Relaxed point defects in Y3Ir2Ga3O12 (Ia-3d)

Each is one defect in a periodic cell, named by the atoms that it adds and removes. Nearby atoms may have rearranged, and its site needn't be the most stable one. Unless it was free, the lattice is the bulk crystal's, which may come from another functional.

One interstitial Ir atom (Ga12Ir9O48Y12, charge +3), loosely relaxed in r2SCAN:
81
Lattice="6.2007 6.2007 -6.2007 6.2007 6.2007 6.2007 6.2007 -6.2007 -6.2007" pbc="T T T"
O 12.036 0.431 -10.406
Ga 11.025 -0.803 -9.388
Ir 9.403 3.117 -9.28
Ir 15.471 3.086 -9.305
O 13.429 2.453 -8.922
Ir 11.473 1.472 -8.604
O 9.517 1.241 -8.485
Ga 12.455 3.591 -7.766
O 8.61 3.483 -7.414
O 8.1 -0.337 -6.972
O 11.598 1.993 -6.641
O 6.903 -4.278 -6.468
O 13.183 4.417 -6.39
Ga 9.308 -1.549 -6.253
Ir 12.394 0.034 -6.337
Ga 9.354 4.682 -6.203
Y 15.505 4.661 -6.222
Y 9.198 1.567 -6.119
O 6.938 1.925 -5.911
O 10.511 -0.31 -5.551
O 8.105 5.847 -5.481
O 14.352 6.6 -5.397
O 14.69 2.718 -5.05
O 8.561 -2.72 -5.019
O 10.075 3.436 -5.017
Y 6.248 -2.902 -4.711
Ga 6.239 3.065 -4.662
Y 12.401 3.103 -4.613
O 6.533 -0.661 -4.355
O 12.705 0.681 -4.426
O 12.08 5.493 -4.273
O 15.686 4.91 -3.869
O 8.96 1.179 -3.845
O 9.599 7.38 -3.838
O 7.468 3.755 -3.486
O 5.024 2.444 -3.411
O 13.689 8.7 -3.436
Y 4.596 0.163 -3.156
Y 7.859 6.033 -3.155
Ga 7.738 0.002 -3.131
Y 10.814 -0.012 -3.112
Ir 9.361 3.071 -3.103
Ga 10.867 6.245 -3.109
Y 13.925 6.225 -3.101
O 5.005 -2.036 -2.779
O 11.255 2.286 -2.766
O 13.559 3.807 -2.774
O 8.901 -1.212 -2.361
O 9.72 4.981 -2.374
O 2.676 1.138 -2.346
O 12.074 7.037 -1.96
O 6.522 0.683 -1.923
O 6.058 5.092 -1.891
Y 6.314 2.909 -1.483
Ga 12.399 3.065 -1.543
Y 12.39 9.349 -1.539
O 8.609 2.753 -1.17
O 3.812 3.422 -1.243
O 10.035 8.991 -1.202
O 10.482 0.322 -0.75
O 8.125 6.525 -0.826
O 4.326 -0.262 -0.685
O 11.661 4.321 -0.393
Ir 12.392 6.234 -0.065
Ir 12.383 -0.004 -0.005
Y 3.066 1.566 0.013
Ga 9.361 1.562 0.041
Y 9.345 4.669 -0.041
Ga 9.277 7.761 -0.05
Ir 6.224 0.097 0.064
O 5.442 1.987 0.413
O 6.945 4.406 0.359
O 11.642 10.5 0.398
O 10.483 6.579 0.714
O 10.124 2.805 1.199
Ga 6.214 3.194 1.573
O 8.969 4.96 2.345
O 4.963 3.838 2.783
Ga 7.715 6.162 3.036
Ir 9.227 9.222 3.078
O 6.502 5.495 4.263

One interstitial Ir atom (Ga12Ir9O48Y12, charge +1), loosely relaxed in r2SCAN:
81
Lattice="6.2007 6.2007 -6.2007 6.2007 6.2007 6.2007 6.2007 -6.2007 -6.2007" pbc="T T T"
O 12.205 0.721 -10.674
Ir 10.654 1.212 -9.683
O 13.559 2.394 -8.999
Ga 10.743 -0.889 -8.638
O 9.234 1.481 -8.343
Ga 12.319 3.071 -7.783
O 8.474 3.638 -7.425
O 8.131 -0.342 -6.958
O 6.945 -4.252 -6.552
O 13.113 4.275 -6.56
O 11.63 1.889 -6.528
Y 15.474 4.647 -6.206
Ga 9.321 4.717 -6.195
Ga 9.29 -1.487 -6.124
Y 9.247 1.603 -6.091
O 6.937 1.946 -5.902
O 8.144 5.939 -5.483
O 14.316 6.525 -5.464
O 10.507 -0.299 -5.433
O 8.6 -2.773 -5.043
O 14.705 2.684 -5.005
O 10.017 3.474 -5.018
Y 6.297 -2.915 -4.682
Ga 6.183 3.122 -4.681
Y 12.385 3.105 -4.677
O 6.566 -0.693 -4.329
O 12.69 0.775 -4.31
O 12.063 5.462 -4.309
O 9.665 7.414 -3.871
O 8.947 1.187 -3.818
O 15.765 4.815 -3.845
O 7.441 3.834 -3.55
O 13.579 8.652 -3.492
O 5.035 2.406 -3.402
Y 13.943 6.22 -3.163
Ir 9.295 -3.097 -3.105
Ga 7.764 -0.029 -3.091
Y 10.84 0.022 -3.081
Y 4.637 0.084 -3.113
Ir 9.32 3.099 -3.1
Y 7.772 6.248 -3.135
Ga 10.862 6.216 -3.129
O 11.21 2.35 -2.764
O 13.575 3.82 -2.805
O 4.964 -2.191 -2.722
O 9.642 5.028 -2.4
O 8.972 -1.195 -2.35
O 2.718 1.113 -2.279
O 12.079 6.976 -1.957
O 6.548 0.696 -1.931
O 6.253 5.197 -1.829
Ga 12.397 3.11 -1.577
Y 12.371 9.319 -1.586
Y 6.501 2.953 -1.549
O 3.927 3.791 -1.344
O 10.032 8.983 -1.197
O 8.705 2.708 -1.129
O 8.128 6.562 -0.765
O 4.311 -0.29 -0.734
O 10.509 0.332 -0.719
O 11.673 4.331 -0.395
Y 9.328 4.713 -0.084
Ir 6.203 0.006 -0.014
Y 3.093 1.551 -0.035
Ir 6.246 6.176 0
Ir 12.418 6.239 -0.048
Ga 9.306 7.761 -0.019
Ga 9.412 1.534 0.173
O 5.433 1.959 0.26
O 11.658 10.516 0.299
O 7.031 4.287 0.366
O 10.523 6.581 0.72
O 10.074 2.986 1.233
Ga 6.156 3.139 1.506
O 8.967 5.098 2.317
O 4.977 3.849 2.731
Ir 9.237 3.26 3.129
Ga 7.706 6.225 3.065
Ir 9.242 9.2 3.088
O 6.494 5.454 4.214
Ir 6.234 6.198 6.132

One interstitial Ir atom (Ga12Ir9O48Y12, charge +2, atomic moments summing to 1 μB), loosely relaxed in r2SCAN:
81
Lattice="6.2007 6.2007 -6.2007 6.2007 6.2007 6.2007 6.2007 -6.2007 -6.2007" pbc="T T T"
O 12.059 0.408 -10.436
Ga 11.027 -0.784 -9.351
O 13.456 2.469 -8.93
Ir 11.532 1.471 -8.666
O 9.551 1.255 -8.525
Ga 12.424 3.574 -7.765
O 8.581 3.489 -7.405
O 8.116 -0.331 -6.983
O 11.615 1.982 -6.674
O 6.894 -4.28 -6.465
O 13.182 4.409 -6.401
Ga 9.307 -1.547 -6.241
Y 9.23 1.566 -6.159
Ga 9.343 4.677 -6.202
Y 15.508 4.664 -6.225
O 6.95 1.924 -5.914
O 10.51 -0.322 -5.529
O 8.103 5.844 -5.475
O 14.351 6.594 -5.411
O 8.547 -2.719 -5.016
O 14.705 2.728 -5.048
O 10.086 3.428 -5.03
Y 6.217 -2.909 -4.698
Ga 6.245 3.062 -4.663
Y 12.406 3.096 -4.614
O 6.531 -0.662 -4.356
O 12.698 0.732 -4.391
O 12.083 5.494 -4.272
O 8.961 1.177 -3.863
O 15.697 4.921 -3.871
O 9.594 7.377 -3.827
O 7.468 3.755 -3.487
O 5.028 2.443 -3.408
O 13.646 8.658 -3.427
Y 4.589 0.16 -3.157
Ir 9.274 -3.107 -3.106
Ir 3.139 -3.033 -3.1
Ga 7.739 0.003 -3.139
Y 10.819 -0.003 -3.119
Ir 9.363 3.067 -3.11
Y 7.846 6.033 -3.131
Ga 10.865 6.238 -3.107
Y 13.935 6.248 -3.106
O 4.986 -2.03 -2.78
O 11.257 2.294 -2.758
O 13.563 3.812 -2.773
O 8.906 -1.204 -2.362
O 9.721 4.976 -2.368
O 2.678 1.156 -2.323
O 12.069 7.033 -1.958
O 6.521 0.675 -1.925
O 6.065 5.072 -1.86
Y 6.317 2.903 -1.473
Ga 12.402 3.073 -1.539
Y 12.394 9.348 -1.542
O 8.612 2.746 -1.185
O 3.805 3.419 -1.23
O 10.033 8.992 -1.202
O 10.482 0.323 -0.754
O 8.133 6.517 -0.809
O 4.317 -0.265 -0.679
O 11.66 4.325 -0.39
Ir 6.217 6.192 -0.08
Ir 12.4 6.236 -0.065
Y 3.051 1.562 0.03
Ga 9.361 1.564 0.036
Y 9.338 4.668 -0.031
Ga 9.281 7.761 -0.048
Ir 6.215 0.087 0.062
O 5.419 1.972 0.414
O 6.969 4.345 0.382
O 11.64 10.49 0.393
O 10.498 6.587 0.707
O 10.1 2.814 1.192
Ga 6.199 3.168 1.584
O 8.96 5.036 2.318
O 4.962 3.844 2.786
Ga 7.709 6.195 3.039
Ir 9.231 9.232 3.087
O 6.503 5.488 4.247
Ir 6.191 6.181 6.178

O in place of one Y atom (Ga12Ir8O49Y11, charge +1), loosely relaxed in r2SCAN:
80
Lattice="6.2007 6.2007 -6.2007 6.2007 6.2007 6.2007 6.2007 -6.2007 -6.2007" pbc="T T T"
O 11.952 0.799 -10.693
Ir 9.314 -3.084 -9.313
Ga 11.039 0 -9.306
Ir 9.314 3.08 -9.301
O 13.648 2.59 -9.008
O 9.717 1.179 -8.611
Ga 12.416 3.099 -7.753
O 8.559 3.413 -7.408
O 8.108 -0.32 -6.97
O 6.928 -4.272 -6.585
O 11.689 1.897 -6.536
O 13.136 4.3 -6.525
Ga 9.307 -1.542 -6.25
Y 9.311 1.546 -6.244
Ga 9.285 4.641 -6.21
Y 15.512 4.649 -6.169
Ir 12.387 6.193 -6.189
O 6.932 1.894 -5.887
O 8.051 5.894 -5.703
O 10.487 -0.337 -5.467
O 14.312 6.515 -5.443
O 8.567 -2.728 -5.04
O 14.76 2.781 -5.004
O 10.011 3.424 -5.009
Y 6.225 -3.108 -4.661
Ga 6.213 3.096 -4.661
Y 12.385 3.138 -4.659
O 6.54 -0.703 -4.31
O 12.724 0.738 -4.3
O 11.985 5.496 -4.286
O 9.744 7.575 -3.908
O 8.977 1.195 -3.844
O 15.92 5.018 -3.799
O 5.004 2.372 -3.446
O 7.446 3.603 -3.408
O 13.591 8.538 -3.421
Ir 9.301 -3.085 -3.129
Y 4.651 -0.002 -3.108
Ga 7.754 -0.002 -3.106
Y 10.851 -0.004 -3.107
Ir 9.299 3.079 -3.086
O 7.712 6.205 -3.086
Ga 10.666 6.199 -3.108
Y 13.949 6.199 -3.106
O 5.006 -2.377 -2.768
O 11.208 2.36 -2.777
O 13.592 3.86 -2.793
O 8.976 -1.2 -2.37
O 2.76 1.203 -2.405
O 9.746 4.821 -2.308
O 6.539 0.702 -1.904
O 11.983 6.899 -1.926
O 5.761 5.404 -1.724
Y 6.226 3.106 -1.553
Ga 12.391 3.139 -1.572
Y 12.384 9.259 -1.557
O 8.567 2.724 -1.175
O 3.84 3.428 -1.215
O 10.009 8.972 -1.205
O 4.294 -0.346 -0.734
O 10.488 0.331 -0.746
O 8.046 6.504 -0.515
O 11.666 4.306 -0.339
Ir 12.398 0.021 -0.026
Y 3.071 1.547 0.005
Ga 9.308 1.538 0.035
Y 9.269 4.649 -0.019
Ir 6.195 6.175 0.016
Ir 12.386 6.203 -0.024
Ga 9.282 7.756 -0.005
O 5.467 1.891 0.322
O 11.689 10.499 0.323
O 6.929 4.269 0.371
O 10.492 6.542 0.718
O 10.039 2.773 1.2
Ga 6.192 3.057 1.557
O 8.96 4.994 2.391
O 5.007 3.835 2.762
Ga 7.746 6.198 3.095
O 6.524 5.456 4.291

O in place of one Y atom (Ga12Ir8O49Y11, charge -1, atomic moments summing to 1.9 μB), loosely relaxed in r2SCAN:
80
Lattice="6.2007 6.2007 -6.2007 6.2007 6.2007 6.2007 6.2007 -6.2007 -6.2007" pbc="T T T"
O 11.547 1.009 -10.981
Ga 10.905 0.094 -9.527
O 13.59 2.539 -9.047
O 9.698 1.193 -8.596
Ga 12.411 3.054 -7.753
O 8.582 3.375 -7.359
O 8.138 -0.33 -6.969
O 6.941 -4.283 -6.624
O 11.673 1.9 -6.494
O 13.16 4.266 -6.545
Ga 9.305 -1.571 -6.23
Ir 6.216 0.021 -6.214
Y 9.335 1.53 -6.222
Ga 9.276 4.645 -6.197
Y 15.491 4.677 -6.213
Ir 12.438 6.185 -6.19
O 6.952 1.92 -5.864
O 8.046 5.883 -5.667
O 10.44 -0.372 -5.387
O 14.37 6.573 -5.442
O 8.532 -2.76 -5.032
O 14.791 2.84 -4.997
O 10.031 3.439 -4.993
Y 6.184 -3.08 -4.679
Ga 6.197 3.13 -4.659
Y 12.426 3.141 -4.653
O 6.556 -0.697 -4.296
O 12.046 5.473 -4.281
O 12.79 0.838 -4.192
O 15.844 5.022 -3.851
O 9.777 7.512 -3.923
O 9.019 1.203 -3.809
O 5.018 2.39 -3.424
O 7.464 3.483 -3.397
O 13.597 8.544 -3.397
Ir 3.103 -3.077 -3.083
Y 4.676 0.004 -3.092
Ga 7.777 0.006 -3.103
Y 10.905 -0.034 -3.121
Ir 3.123 3.123 -3.082
Ir 9.331 3.082 -3.074
Ga 10.743 6.194 -3.115
Y 13.959 6.206 -3.102
O 11.218 2.408 -2.772
O 13.606 3.878 -2.777
O 6.348 5.743 -2.771
O 5.011 -2.363 -2.75
O 8.963 -1.235 -2.399
O 2.823 1.201 -2.339
O 9.777 4.857 -2.318
O 6.565 0.716 -1.905
O 12.022 6.922 -1.931
Ga 12.411 3.16 -1.568
Y 6.246 3.069 -1.524
O 5.59 5.301 -1.507
Y 12.402 9.249 -1.538
O 8.609 2.739 -1.168
O 3.837 3.369 -1.151
O 10.014 8.96 -1.211
O 10.46 0.34 -0.873
O 4.326 -0.365 -0.703
O 8.077 6.556 -0.5
O 11.691 4.319 -0.335
Ir 12.361 0.021 -0.121
Y 3.071 1.515 0.037
Y 9.261 4.721 -0.05
Ga 9.294 7.78 0.038
Ga 9.429 1.581 0.078
Ir 6.189 6.182 0.139
O 5.513 1.883 0.322
O 11.651 10.502 0.311
O 6.956 4.269 0.421
O 10.531 6.578 0.743
O 9.945 2.963 1.186
Ga 6.207 3.043 1.574
O 9.002 5.045 2.397
O 4.992 3.79 2.774
Ir 3.081 3.08 3.069
Ga 7.805 6.225 3.133
O 6.609 5.356 4.247

O in place of one Y atom (Ga12Ir8O49Y11, charge -3, atomic moments summing to 1.9 μB), loosely relaxed in r2SCAN:
80
Lattice="6.2007 6.2007 -6.2007 6.2007 6.2007 6.2007 6.2007 -6.2007 -6.2007" pbc="T T T"
O 11.929 0.801 -10.621
Ga 10.934 0 -9.301
Ir 9.243 3.094 -9.241
O 13.671 2.547 -8.964
O 9.64 1.166 -8.574
Ga 12.43 3.078 -7.75
O 8.545 3.439 -7.299
O 8.078 -0.349 -6.938
O 11.679 1.875 -6.557
O 6.879 -4.235 -6.525
O 13.134 4.231 -6.479
O 7.957 5.934 -6.352
Y 9.27 1.564 -6.265
Ga 9.286 -1.571 -6.238
Ir 12.399 6.15 -6.225
Y 15.454 4.669 -6.149
Ga 9.335 4.697 -5.983
O 6.868 1.912 -5.924
O 10.447 -0.322 -5.489
O 14.273 6.542 -5.391
O 8.602 -2.727 -4.97
O 14.748 2.77 -4.996
O 10.081 3.272 -4.972
Ga 6.194 3.108 -4.672
Y 6.242 -3.14 -4.583
Y 12.394 3.085 -4.627
O 9.357 5.901 -4.55
O 6.482 -0.743 -4.26
O 12.71 0.738 -4.28
O 12.121 5.406 -4.299
O 8.866 1.198 -3.901
O 10.482 7.966 -3.86
O 15.845 5.024 -3.816
O 4.966 2.386 -3.475
O 7.417 3.65 -3.437
O 13.511 8.535 -3.398
Ga 10.646 6.14 -3.25
Ir 9.39 -2.946 -3.054
Y 4.593 -0.021 -3.053
Ga 7.667 0.042 -3.098
Y 10.742 0.033 -3.138
Ir 9.307 3.064 -3.06
Ir 15.475 3.105 -3.083
Y 13.878 6.19 -3.066
O 4.978 -2.43 -2.751
O 11.198 2.319 -2.712
O 13.553 3.835 -2.717
O 2.746 1.207 -2.379
O 8.827 -1.087 -2.241
O 9.936 4.755 -2.163
O 6.469 0.77 -1.928
O 11.974 6.84 -1.899
O 5.679 5.385 -1.774
Y 6.186 3.171 -1.571
Y 12.352 9.28 -1.577
Ga 12.319 3.173 -1.505
O 8.508 2.757 -1.158
O 3.79 3.374 -1.167
O 10.052 9.009 -1.124
O 4.34 -0.445 -0.817
O 10.386 0.37 -0.667
O 8.073 6.488 -0.538
O 11.668 4.276 -0.189
Ir 12.316 0.077 -0.048
Y 9.232 4.652 0.016
Ir 6.171 6.158 0.031
Ir 12.356 6.186 0.011
Ga 9.275 7.748 0.006
Ga 9.214 1.583 0.084
O 5.533 1.865 0.142
Y 3.171 1.443 0.234
O 11.667 10.541 0.333
O 6.836 4.216 0.423
O 10.465 6.53 0.752
O 9.958 2.8 1.239
Ga 5.979 2.93 1.597
O 8.892 5.016 2.453
O 5.04 4.06 2.761
Ga 7.686 6.213 3.196
O 6.325 5.533 4.27

O in place of one Y atom (Ga12Ir8O49Y11, charge -5), loosely relaxed in r2SCAN:
80
Lattice="6.2007 6.2007 -6.2007 6.2007 6.2007 6.2007 6.2007 -6.2007 -6.2007" pbc="T T T"
O 11.702 0.95 -10.738
Ga 11.101 -0.194 -9.382
O 13.6 2.554 -8.984
O 9.744 1.19 -8.646
Ga 12.418 3.13 -7.738
O 11.236 -0.805 -7.559
O 8.626 3.365 -7.385
O 8.187 -0.288 -6.956
O 6.98 -4.246 -6.536
O 11.66 1.977 -6.479
O 13.115 4.317 -6.495
Ga 9.511 -1.524 -6.392
Y 15.477 4.7 -6.251
Ir 6.247 0.086 -6.198
Y 9.388 1.52 -6.239
Ga 9.277 4.621 -6.175
Ir 12.384 6.22 -6.15
Ir 12.301 0.031 -6.061
O 6.946 2.03 -5.908
O 8.084 5.865 -5.638
O 14.326 6.591 -5.429
O 10.471 -0.404 -5.262
O 8.626 -2.659 -5.097
O 14.736 2.848 -5.073
O 10.039 3.427 -4.975
Y 6.267 -3.104 -4.619
Y 12.412 3.17 -4.593
Ga 6.174 3.267 -4.588
O 6.584 -0.572 -4.265
O 12.837 0.863 -4.199
O 12.039 5.479 -4.22
O 9.268 1.168 -3.889
O 15.798 5.001 -3.891
O 9.839 7.568 -3.893
O 4.891 2.265 -3.582
O 13.61 8.578 -3.451
O 6.243 4.704 -3.398
O 7.41 2.531 -3.348
Ir 15.475 3.079 -3.152
Ir 3.137 -3.087 -3.114
Ir 9.3 -2.99 -3.139
Y 4.674 0.031 -3.114
Ga 7.741 0.382 -3.13
Ga 10.733 6.213 -3.061
Y 14.025 6.254 -3.1
Y 10.905 -0.056 -3.043
Ir 9.346 3.003 -3.043
O 5.023 -2.336 -2.763
O 11.346 2.512 -2.708
O 13.642 3.96 -2.729
O 8.882 -1.038 -2.36
O 2.795 1.171 -2.336
O 9.755 4.916 -2.247
O 12.063 6.961 -1.932
O 6.439 0.711 -1.83
Y 6.147 3.256 -1.669
Ga 12.491 3.23 -1.489
Y 12.416 9.268 -1.542
O 3.756 3.21 -1.238
O 9.998 8.987 -1.222
O 8.584 2.73 -1.121
O 10.467 0.394 -0.772
O 4.305 -0.38 -0.695
O 8.016 6.563 -0.531
O 11.763 4.36 -0.242
Ir 12.374 0.041 -0.051
Y 9.241 4.721 -0.089
Ga 9.255 7.782 -0.023
Y 3.09 1.516 0.114
Ga 9.378 1.597 0.111
O 11.603 10.523 0.188
O 5.485 1.949 0.287
O 6.89 4.324 0.363
O 10.501 6.564 0.649
O 10.024 2.954 1.165
Ga 6.189 3.079 1.536
O 8.992 5.043 2.344
O 5.056 3.855 2.781
Ga 7.802 6.205 3.126
O 6.641 5.377 4.281

O in place of one Y atom (Ga12Ir8O49Y11, charge -2, atomic moments summing to 1 μB), loosely relaxed in r2SCAN:
80
Lattice="6.2007 6.2007 -6.2007 6.2007 6.2007 6.2007 6.2007 -6.2007 -6.2007" pbc="T T T"
O 11.915 0.801 -10.629
Ir 9.286 -3.1 -9.276
Ga 10.934 -0.004 -9.295
O 13.674 2.565 -8.979
O 9.64 1.169 -8.573
Ga 12.407 3.081 -7.747
O 8.557 3.433 -7.307
O 8.081 -0.357 -6.932
O 11.674 1.887 -6.557
O 6.881 -4.258 -6.533
O 13.151 4.245 -6.514
Y 9.276 1.557 -6.258
O 7.931 5.884 -6.256
Ga 9.284 -1.577 -6.228
Ir 12.366 -0.029 -6.171
Ir 12.404 6.155 -6.214
Y 15.463 4.678 -6.128
Ga 9.363 4.682 -5.99
O 6.876 1.908 -5.911
O 10.442 -0.33 -5.474
O 14.283 6.548 -5.387
O 8.581 -2.756 -4.973
O 14.755 2.784 -4.992
O 10.083 3.267 -4.963
Ga 6.195 3.104 -4.661
Y 6.192 -3.137 -4.624
Y 12.402 3.104 -4.632
O 9.435 5.92 -4.583
O 6.498 -0.749 -4.263
O 12.714 0.753 -4.277
O 12.137 5.409 -4.287
O 8.887 1.206 -3.874
O 15.847 5.022 -3.812
O 10.375 7.956 -3.796
O 4.979 2.373 -3.459
O 7.418 3.657 -3.43
O 13.495 8.561 -3.395
Ga 10.657 6.113 -3.225
Ir 9.328 -2.997 -3.064
Y 4.605 -0.014 -3.066
Ga 7.686 0.032 -3.103
Y 10.776 0.071 -3.137
Ir 9.298 3.075 -3.05
Y 13.888 6.193 -3.057
Ir 15.446 9.295 -3.05
O 4.981 -2.436 -2.768
O 11.199 2.346 -2.717
O 13.57 3.835 -2.722
O 2.746 1.198 -2.355
O 8.882 -1.141 -2.303
O 9.876 4.771 -2.16
O 6.497 0.751 -1.917
O 11.978 6.845 -1.901
O 5.693 5.385 -1.775
Y 6.183 3.168 -1.56
Y 12.376 9.285 -1.551
Ga 12.352 3.16 -1.515
O 8.492 2.77 -1.155
O 3.795 3.366 -1.151
O 10.027 9.012 -1.152
O 4.345 -0.445 -0.834
O 10.374 0.376 -0.702
O 8.064 6.514 -0.546
O 11.667 4.276 -0.224
Ir 12.301 0.057 -0.048
Y 9.216 4.67 0.013
Ir 12.36 6.186 0.007
Ga 9.273 7.757 0.012
Ga 9.211 1.591 0.07
Y 3.145 1.428 0.168
O 5.518 1.869 0.199
O 11.647 10.521 0.336
O 6.835 4.241 0.427
O 10.467 6.538 0.746
O 9.961 2.807 1.224
Ga 5.993 2.986 1.597
O 8.904 5.018 2.435
O 4.967 4.039 2.783
Ga 7.7 6.215 3.172
O 6.354 5.52 4.259

O in place of one Y atom (Ga12Ir8O49Y11, charge -4, atomic moments summing to 0.9 μB), loosely relaxed in r2SCAN:
80
Lattice="6.2007 6.2007 -6.2007 6.2007 6.2007 6.2007 6.2007 -6.2007 -6.2007" pbc="T T T"
O 11.677 0.953 -10.757
Ga 11.05 -0.135 -9.369
O 13.594 2.529 -9.001
O 9.686 1.207 -8.621
Ga 12.418 3.113 -7.749
O 11.278 -0.726 -7.561
O 8.607 3.364 -7.37
O 8.164 -0.31 -6.953
O 6.981 -4.257 -6.551
O 11.638 1.985 -6.481
O 13.136 4.305 -6.515
Ga 9.454 -1.528 -6.323
Ir 6.237 0.06 -6.194
Y 9.346 1.517 -6.235
Ga 9.279 4.626 -6.184
Y 15.496 4.692 -6.217
Ir 12.3 0.057 -6.031
O 6.925 2.001 -5.862
O 8.074 5.87 -5.657
O 14.328 6.594 -5.454
O 10.436 -0.355 -5.253
O 8.615 -2.689 -5.072
O 14.755 2.836 -5.057
O 10.028 3.422 -4.963
Y 6.24 -3.129 -4.63
Y 12.432 3.153 -4.621
Ga 6.139 3.309 -4.623
O 6.589 -0.649 -4.271
O 12.051 5.474 -4.272
O 12.859 0.872 -4.166
O 15.77 5.016 -3.882
O 9.844 7.519 -3.934
O 9.163 1.163 -3.761
O 4.943 2.289 -3.541
O 13.6 8.562 -3.45
O 7.529 2.963 -3.382
O 6.121 4.743 -3.425
Ir 3.119 -3.08 -3.104
Ir 9.315 -3.062 -3.136
Y 4.702 0.048 -3.104
Ga 7.798 0.097 -3.076
Ga 10.763 6.204 -3.102
Y 14.014 6.244 -3.106
Y 10.948 -0.049 -3.047
Ir 9.375 3.052 -3.022
O 5.016 -2.346 -2.761
O 11.312 2.445 -2.721
O 13.62 3.924 -2.747
O 8.956 -1.166 -2.334
O 2.828 1.185 -2.327
O 9.776 4.886 -2.286
O 6.544 0.75 -1.891
O 12.055 6.926 -1.926
Y 6.128 3.356 -1.666
Ga 12.474 3.194 -1.506
Y 12.416 9.244 -1.549
O 3.761 3.271 -1.216
O 10.014 8.951 -1.218
O 8.594 2.793 -1.125
O 10.451 0.407 -0.796
O 4.317 -0.385 -0.714
O 8.013 6.552 -0.52
O 11.733 4.338 -0.277
Ir 12.363 0.045 -0.071
Ir 6.21 0.024 0.007
Y 9.254 4.73 -0.034
Ga 9.259 7.77 -0.016
Y 3.099 1.516 0.086
Ga 9.36 1.611 0.086
O 5.506 1.947 0.25
O 11.596 10.529 0.153
O 6.886 4.343 0.386
O 10.507 6.568 0.679
O 10 2.944 1.176
Ga 6.19 3.065 1.526
O 9.018 5.057 2.353
O 5.053 3.831 2.778
Ga 7.83 6.21 3.146
Ir 9.292 9.292 3.064
O 6.651 5.373 4.277

O in place of one Ga atom (Ga11Ir8O49Y12, charge -1, atomic moments summing to 1.9 μB), loosely relaxed in r2SCAN:
80
Lattice="6.2007 6.2007 -6.2007 6.2007 6.2007 6.2007 6.2007 -6.2007 -6.2007" pbc="T T T"
Ir 12.401 0.004 -12.393
O 12.071 0.74 -10.484
Ga 10.838 0.011 -9.3
O 13.572 2.394 -8.967
O 9.607 1.193 -8.561
Ga 12.374 3.09 -7.763
O 8.559 3.427 -7.377
O 8.119 -0.342 -6.908
O 13.17 4.266 -6.597
O 6.912 -4.267 -6.54
O 11.641 1.903 -6.549
Ga 9.314 -1.544 -6.199
Y 9.293 1.539 -6.213
Ga 9.327 4.629 -6.178
Y 15.479 4.664 -6.163
Ir 6.241 0.037 -6.132
O 6.998 1.911 -5.711
O 10.507 -0.348 -5.453
O 8.124 5.84 -5.484
O 14.28 6.541 -5.491
O 8.51 -2.695 -5.008
O 14.756 2.756 -5.017
O 10.018 3.395 -4.978
Y 12.417 2.988 -4.655
Y 6.181 -3.129 -4.638
Ga 6.167 3.13 -4.617
O 12.098 5.242 -4.64
O 12.725 0.713 -4.265
O 6.522 -0.784 -4.219
O 8.999 1.15 -3.865
O 9.456 7.557 -3.933
O 15.81 5.027 -3.835
O 11.625 5.992 -3.519
O 13.57 8.589 -3.453
O 4.965 2.395 -3.422
O 7.377 3.825 -3.423
Ir 9.263 -3.082 -3.122
Y 4.639 0.02 -3.098
Ga 7.759 0.013 -3.101
Y 10.85 -0.02 -3.077
Ir 9.265 3.081 -3.064
Ir 15.468 3.119 -3.095
Y 7.929 6.199 -3.093
Y 13.769 6.224 -3.051
O 4.979 -2.373 -2.759
O 13.543 3.84 -2.78
O 11.179 2.365 -2.736
O 2.749 1.2 -2.361
O 8.962 -1.16 -2.319
O 9.442 4.858 -2.236
O 6.543 0.834 -1.983
O 5.872 5.484 -1.913
O 12.276 7.124 -1.634
Y 6.186 3.157 -1.549
Ga 12.366 3.153 -1.541
Y 12.406 9.291 -1.535
O 8.512 2.708 -1.172
O 3.825 3.441 -1.182
O 10.012 9.006 -1.219
O 4.29 -0.361 -0.778
O 10.491 0.339 -0.716
O 8.118 6.577 -0.715
O 11.689 4.358 -0.302
Ir 6.218 -0.012 -0.106
Y 3.096 1.546 0.046
Ga 9.293 1.545 0.022
Y 9.293 4.663 -0.04
Ir 6.203 6.197 0.002
Ga 9.333 7.769 -0.023
O 5.466 1.893 0.275
O 11.649 10.489 0.342
O 6.924 4.284 0.356
O 10.514 6.579 0.762
O 10.039 2.776 1.179
Ga 6.16 3.056 1.54
O 8.971 5.024 2.372
O 4.976 3.825 2.753
Ir 9.282 3.101 3.099
Ga 7.755 6.191 3.121
O 6.527 5.462 4.292
